Relaxed structures: KNbO3/CaSnO3 on KTa0.25Nb0.75O3(001)

Each layer is strained to the substrate's lattice, and an alloy is one ordered cell. In a superlattice, the layers' middles were held while the interfaces relaxed.

Bulk CaSnO3, strained in its (001) plane, started from a⁻a⁻c⁻ tilts (CaSnO3), relaxed in r2SCAN:
{"group": "Imma", "cell": {"a": 5.649, "b": 7.89, "c": 5.649}, "sites": [["Ca", "4e", 0, 0.25, 0.5214], ["O", "4e", 0, 0.25, 0.1096], ["O", "8g", 0.25, 0.0614, 0.75], ["Sn", "4a", 0, 0, 0]]}

A superlattice of the two layers (11 Ca, 13 K, 13 Nb, 72 O and 11 Sn atoms), relaxed in r2SCAN:
120
Lattice="5.649 0 0 0 5.649 0 0 0 47.5627" pbc="T T T"
Sn 0.003 5.629 0.009
O 4.063 1.303 0.332
O 4.374 4.06 0.347
Ca 5.611 2.585 1.932
Ca 2.851 5.406 1.93
O 0.522 0.187 1.985
O 2.347 2.972 1.966
O 3.942 1.124 3.51
O 4.528 3.95 3.506
Sn 5.634 0 3.938
Sn 2.838 2.822 3.94
O 1.132 1.681 4.339
O 1.693 4.504 4.327
Ca 2.756 0.269 5.883
O 3.416 2.603 5.893
Ca 0.068 3.094 5.886
O 5.059 5.426 5.891
O 1.136 1.68 7.428
O 1.689 4.504 7.428
Sn 0 0 7.848
Sn 2.825 2.825 7.848
O 3.96 1.145 8.268
O 4.513 3.969 8.268
O 0.585 0.217 9.81
Ca 5.586 2.553 9.81
O 2.24 3.041 9.81
Ca 2.887 5.378 9.81
O 3.96 1.145 11.352
O 4.513 3.969 11.352
Sn 0 0 11.772
Sn 2.825 2.825 11.772
O 1.136 1.68 12.192
O 1.689 4.504 12.192
Ca 2.762 0.271 13.734
O 3.409 2.608 13.734
Ca 0.063 3.096 13.734
O 5.064 5.432 13.734
O 1.136 1.675 15.254
O 1.683 4.506 15.281
Sn 5.64 0.011 15.693
Sn 2.821 2.821 15.691
O 3.945 1.138 16.111
O 4.504 3.978 16.144
O 0.56 0.234 17.649
O 2.246 3.017 17.64
Ca 5.572 2.592 17.718
Ca 2.864 5.372 17.659
O 3.959 1.179 19.215
O 4.435 4 19.325
Sn 5.639 0.017 19.606
Sn 2.754 2.796 19.616
O 1.539 4.401 19.923
O 1.029 1.736 19.987
Ca 5.642 3.124 21.533
K 2.805 0.107 21.619
O 3.207 2.796 21.655
O 5.405 5.524 21.682
O 1.397 4.174 23.434
O 1.358 1.442 23.45
Nb 5.628 0.142 23.591
Nb 2.855 2.95 23.581
O 4.216 1.372 23.71
O 4.264 4.192 23.711
K 2.796 0.028 25.603
O 2.773 2.819 25.583
K 5.633 2.856 25.608
O 0.103 5.634 25.59
Nb 5.54 0.005 27.581
O 1.453 1.415 27.608
O 4.28 1.415 27.554
Nb 2.706 2.83 27.583
O 1.453 4.238 27.61
O 4.274 4.243 27.559
O 0.005 0 29.577
K 2.804 0.002 29.593
O 2.854 2.823 29.58
K 5.625 2.826 29.591
Nb 0 0 31.575
O 1.412 1.412 31.575
O 4.237 1.412 31.575
Nb 2.825 2.825 31.575
O 1.412 4.237 31.575
O 4.237 4.237 31.575
O 0 0 33.573
K 2.824 0 33.573
K 0 2.824 33.573
O 2.825 2.824 33.573
Nb 0 0 35.572
O 1.412 1.412 35.572
O 4.237 1.412 35.572
Nb 2.825 2.825 35.572
O 1.412 4.237 35.572
O 4.237 4.237 35.572
O 0 0 37.57
K 2.825 0 37.57
K 0 2.825 37.57
O 2.824 2.825 37.57
O 1.411 1.457 39.561
O 4.236 1.458 39.575
Nb 2.823 2.72 39.556
O 1.416 4.278 39.561
O 4.233 4.278 39.575
Nb 0.002 5.542 39.585
O 0.023 0.011 41.56
K 2.82 0.014 41.559
K 0.002 2.833 41.561
O 2.799 2.837 41.567
O 4.231 1.4 43.512
Nb 2.833 2.954 43.535
O 4.235 4.217 43.513
Nb 5.639 0.134 43.59
O 1.41 1.398 43.598
O 1.42 4.216 43.599
K 2.82 0.067 45.524
K 5.641 2.896 45.532
O 5.527 5.643 45.524
O 2.956 2.82 45.58
O 1.269 1.623 47.438
O 1.64 4.409 47.445
Nb 2.758 2.815 47.536
